Relaxed surfaces of Ni26In8N8Ga3Pd2Mg (Pm)

Miller indices refer to the conventional cell with roughly a = 7.7 Å, b = 7.5 Å, c = 10.0 Å, beta = 100.8°. A slab's termination, or an adsorbate's site, needn't be the most stable one. Unless it was free, the lattice is the bulk crystal's, which may come from another functional.

A (001) slab (3 Ga, 8 In, 1 Mg, 8 N, 26 Ni and 2 Pd atoms), relaxed in RPBE with the first 12 atoms held:
48
Lattice="7.6705 0 0 0 7.8064 0 0 0 22.4904" pbc="T T F"
Ni 0 3.907 11.244
Ni 3.835 3.96 11.171
Ni 3.835 7.744 11.248
N 1.915 3.887 11.286
N 5.755 3.887 11.286
Ni 1.968 5.847 11.3
Ni 5.703 5.847 11.3
Ni 0 7.798 11.308
Ni 1.932 1.936 11.402
Ni 5.739 1.936 11.402
N 1.917 7.799 11.352
N 5.753 7.799 11.352
In 3.835 0.144 6.909
In 0 3.727 6.875
In 3.835 3.724 6.961
Mg 0 0.074 7.116
Pd 2.105 5.836 7.497
Pd 5.565 5.836 7.497
Ni 1.95 1.93 7.646
Ni 5.721 1.93 7.646
Ga 0 1.931 9.336
In 0 5.828 9.287
Ga 3.835 1.921 9.401
Ni 1.918 3.724 9.422
Ni 5.752 3.724 9.422
Ga 3.835 5.879 9.415
Ni 1.915 0.131 9.457
Ni 5.756 0.131 9.457
In 3.835 1.946 13.292
Ni 1.918 3.898 13.26
Ni 5.752 3.898 13.26
In 0 5.836 13.262
Ni 1.907 7.793 13.305
Ni 5.763 7.793 13.305
In 0 1.951 13.363
In 3.835 5.842 13.351
Ni 3.835 0.049 15.206
Ni 1.975 1.945 15.198
Ni 5.696 1.945 15.198
Ni 3.835 3.84 15.189
Ni 0 3.952 15.19
Ni 1.858 5.842 15.179
Ni 5.812 5.842 15.179
Ni 0 7.735 15.199
N 1.918 3.896 15.276
N 5.753 3.896 15.276
N 1.917 7.794 15.298
N 5.753 7.794 15.298

A (001) slab with O added as an adsorbate (3 Ga, 8 In, 1 Mg, 8 N, 26 Ni, 1 O and 2 Pd atoms), relaxed in RPBE with the first 32 atoms held:
49
Lattice="7.6705 0 0 0 7.8064 0 0 0 22.4904" pbc="T T F"
N 1.917 7.794 5.942
N 5.753 7.794 5.942
Ni 3.835 0.049 6.035
Ni 1.975 1.945 6.042
Ni 5.696 1.945 6.042
N 1.918 3.896 5.964
N 5.753 3.896 5.964
Ni 0 7.735 6.041
Ni 3.835 3.84 6.052
Ni 0 3.952 6.051
Ni 1.858 5.842 6.061
Ni 5.812 5.842 6.061
In 3.835 1.946 7.948
In 0 1.951 7.878
In 3.835 5.842 7.889
Ni 1.907 7.793 7.935
Ni 5.763 7.793 7.935
Ni 1.918 3.898 7.98
Ni 5.752 3.898 7.98
In 0 5.836 7.978
Ni 1.932 1.936 9.839
Ni 5.739 1.936 9.839
Ni 1.968 5.847 9.941
Ni 5.703 5.847 9.941
Ni 0 7.798 9.933
N 1.917 7.799 9.889
N 5.753 7.799 9.889
Ni 0 3.907 9.996
N 1.915 3.887 9.955
N 5.755 3.887 9.955
Ni 3.835 7.744 9.993
Ni 3.835 3.96 10.069
Ni 1.928 0.045 11.788
Ni 5.78 0.061 11.8
Ga 3.794 1.911 11.812
Ni 1.887 3.714 11.83
Ni 5.759 3.803 11.819
Ga 7.649 1.95 11.894
In 0.023 5.853 11.94
Ga 3.854 5.868 11.858
Ni 5.593 1.959 13.475
Ni 2.028 1.854 13.589
Pd 2.062 5.83 13.771
Pd 5.666 5.797 13.793
Mg 7.634 0.127 14.243
In 3.897 0.071 14.303
In 3.81 3.753 14.27
In 0.012 3.904 14.541
O 0.581 1.861 14.935

A (001) slab with O added as an adsorbate (3 Ga, 8 In, 1 Mg, 8 N, 26 Ni, 1 O and 2 Pd atoms), relaxed in RPBE with the first 32 atoms held:
49
Lattice="7.6705 0 0 0 7.8064 0 0 0 22.4904" pbc="T T F"
N 1.917 7.794 5.942
N 5.753 7.794 5.942
Ni 3.835 0.049 6.035
Ni 1.975 1.945 6.042
Ni 5.696 1.945 6.042
N 1.918 3.896 5.964
N 5.753 3.896 5.964
Ni 0 7.735 6.041
Ni 3.835 3.84 6.052
Ni 0 3.952 6.051
Ni 1.858 5.842 6.061
Ni 5.812 5.842 6.061
In 3.835 1.946 7.948
In 0 1.951 7.878
In 3.835 5.842 7.889
Ni 1.907 7.793 7.935
Ni 5.763 7.793 7.935
Ni 1.918 3.898 7.98
Ni 5.752 3.898 7.98
In 0 5.836 7.978
Ni 1.932 1.936 9.839
Ni 5.739 1.936 9.839
Ni 1.968 5.847 9.941
Ni 5.703 5.847 9.941
Ni 0 7.798 9.933
N 1.917 7.799 9.889
N 5.753 7.799 9.889
Ni 0 3.907 9.996
N 1.915 3.887 9.955
N 5.755 3.887 9.955
Ni 3.835 7.744 9.993
Ni 3.835 3.96 10.069
Ni 5.78 0.142 11.762
Ni 1.932 0.172 11.78
Ni 1.883 3.594 11.814
Ni 5.756 3.66 11.834
Ga 3.865 5.901 11.807
Ga 3.81 1.901 11.895
Ga 7.648 1.889 11.966
In 0.008 5.871 11.96
Ni 5.672 1.789 13.633
Ni 1.87 1.973 13.69
Pd 2.172 5.589 13.663
Pd 5.567 5.975 13.75
In 3.989 3.681 14.319
In 7.559 3.798 14.33
Mg 0.099 7.791 14.335
In 3.733 0.055 14.547
O 1.744 0.711 15.125

A (001) slab with CO added as an adsorbate (1 C, 3 Ga, 8 In, 1 Mg, 8 N, 26 Ni, 1 O and 2 Pd atoms), relaxed in RPBE with the first 32 atoms held:
50
Lattice="7.6705 0 0 0 7.8064 0 0 0 22.4904" pbc="T T F"
N 1.917 7.794 5.942
N 5.753 7.794 5.942
Ni 3.835 0.049 6.035
Ni 1.975 1.945 6.042
Ni 5.696 1.945 6.042
N 1.918 3.896 5.964
N 5.753 3.896 5.964
Ni 0 7.735 6.041
Ni 3.835 3.84 6.052
Ni 0 3.952 6.051
Ni 1.858 5.842 6.061
Ni 5.812 5.842 6.061
In 3.835 1.946 7.948
In 0 1.951 7.878
In 3.835 5.842 7.889
Ni 1.907 7.793 7.935
Ni 5.763 7.793 7.935
Ni 1.918 3.898 7.98
Ni 5.752 3.898 7.98
In 0 5.836 7.978
Ni 1.932 1.936 9.839
Ni 5.739 1.936 9.839
Ni 1.968 5.847 9.941
Ni 5.703 5.847 9.941
Ni 0 7.798 9.933
N 1.917 7.799 9.889
N 5.753 7.799 9.889
Ni 0 3.907 9.996
N 1.915 3.887 9.955
N 5.755 3.887 9.955
Ni 3.835 7.744 9.993
Ni 3.835 3.96 10.069
Ni 5.758 0.115 11.787
Ni 1.91 0.247 11.817
Ga 3.847 1.924 11.8
Ni 5.748 3.773 11.817
Ga 3.866 5.873 11.783
Ga 7.64 1.929 11.93
Ni 1.897 3.545 11.855
In 0.007 5.855 11.88
Ni 5.694 1.96 13.537
Pd 2.105 5.827 13.639
Pd 5.567 5.813 13.745
Ni 1.76 1.927 13.97
Mg 7.598 7.792 14.091
In 3.852 0.121 14.197
In 3.791 3.723 14.209
In 7.602 3.923 14.294
C 1.572 1.692 15.71
O 1.484 1.578 16.871

A (001) slab with CO added as an adsorbate (1 C, 3 Ga, 8 In, 1 Mg, 8 N, 26 Ni, 1 O and 2 Pd atoms), relaxed in RPBE with the first 28 atoms held:
50
Lattice="7.6705 0 0 0 7.8064 0 0 0 22.4904" pbc="T T F"
In 0 3.727 5.625
In 3.835 0.144 5.659
In 3.835 3.724 5.711
Mg 0 0.074 5.866
Pd 2.105 5.836 6.247
Pd 5.565 5.836 6.247
Ni 1.95 1.93 6.396
Ni 5.721 1.93 6.396
In 0 5.828 8.037
Ga 0 1.931 8.086
Ni 1.915 0.131 8.207
Ni 5.756 0.131 8.207
Ga 3.835 1.921 8.151
Ni 1.918 3.724 8.172
Ni 5.752 3.724 8.172
Ga 3.835 5.879 8.165
Ni 3.835 3.96 9.921
Ni 0 3.907 9.994
N 1.915 3.887 10.036
N 5.755 3.887 10.036
Ni 1.968 5.847 10.05
Ni 5.703 5.847 10.05
Ni 3.835 7.744 9.998
Ni 0 7.798 10.058
N 1.917 7.799 10.102
N 5.753 7.799 10.102
Ni 1.932 1.936 10.152
Ni 5.739 1.936 10.152
Ni 1.912 0.006 12.045
Ni 1.921 3.877 12
Ni 5.751 3.868 12.023
In 0 5.84 12.004
Ni 5.756 0.037 12.074
In 3.86 1.946 12.079
In 7.65 1.949 12.117
In 3.834 5.842 12.074
Ni 1.948 1.944 13.913
Ni 3.835 3.886 13.906
Ni 7.666 3.95 13.907
Ni 1.864 5.84 13.922
Ni 5.81 5.84 13.946
Ni 7.668 7.731 13.925
Ni 3.832 7.8 13.923
N 1.914 3.894 14.02
N 5.746 3.931 13.986
N 5.746 7.748 14.02
N 1.914 7.795 14.044
Ni 5.743 1.932 14.37
C 5.798 1.955 16.173
O 5.825 1.965 17.325

A (001) slab (3 Ga, 8 In, 1 Mg, 8 N, 26 Ni and 2 Pd atoms), relaxed in RPBE with the first 32 atoms held:
48
Lattice="7.6705 0 0 0 7.8064 0 0 0 22.4904" pbc="T T F"
N 1.917 7.794 5.942
N 5.753 7.794 5.942
Ni 3.835 0.049 6.035
Ni 1.975 1.945 6.042
Ni 5.696 1.945 6.042
N 1.918 3.896 5.964
N 5.753 3.896 5.964
Ni 0 7.735 6.041
Ni 3.835 3.84 6.052
Ni 0 3.952 6.051
Ni 1.858 5.842 6.061
Ni 5.812 5.842 6.061
In 3.835 1.946 7.948
In 0 1.951 7.878
In 3.835 5.842 7.889
Ni 1.907 7.793 7.935
Ni 5.763 7.793 7.935
Ni 1.918 3.898 7.98
Ni 5.752 3.898 7.98
In 0 5.836 7.978
Ni 1.932 1.936 9.839
Ni 5.739 1.936 9.839
Ni 1.968 5.847 9.941
Ni 5.703 5.847 9.941
Ni 0 7.798 9.933
N 1.917 7.799 9.889
N 5.753 7.799 9.889
Ni 0 3.907 9.996
N 1.915 3.887 9.955
N 5.755 3.887 9.955
Ni 3.835 7.744 9.993
Ni 3.835 3.96 10.069
Ni 1.916 0.139 11.783
Ni 5.752 0.138 11.784
Ga 3.834 1.92 11.838
Ni 1.92 3.716 11.819
Ni 5.751 3.719 11.818
Ga 3.836 5.883 11.823
Ga 0.002 1.934 11.911
In 0.002 5.825 11.954
Ni 1.947 1.925 13.603
Ni 5.724 1.932 13.599
Pd 2.108 5.843 13.742
Pd 5.57 5.834 13.743
Mg 7.667 0.067 14.131
In 3.841 0.146 14.341
In 3.832 3.724 14.28
In 0.004 3.734 14.394
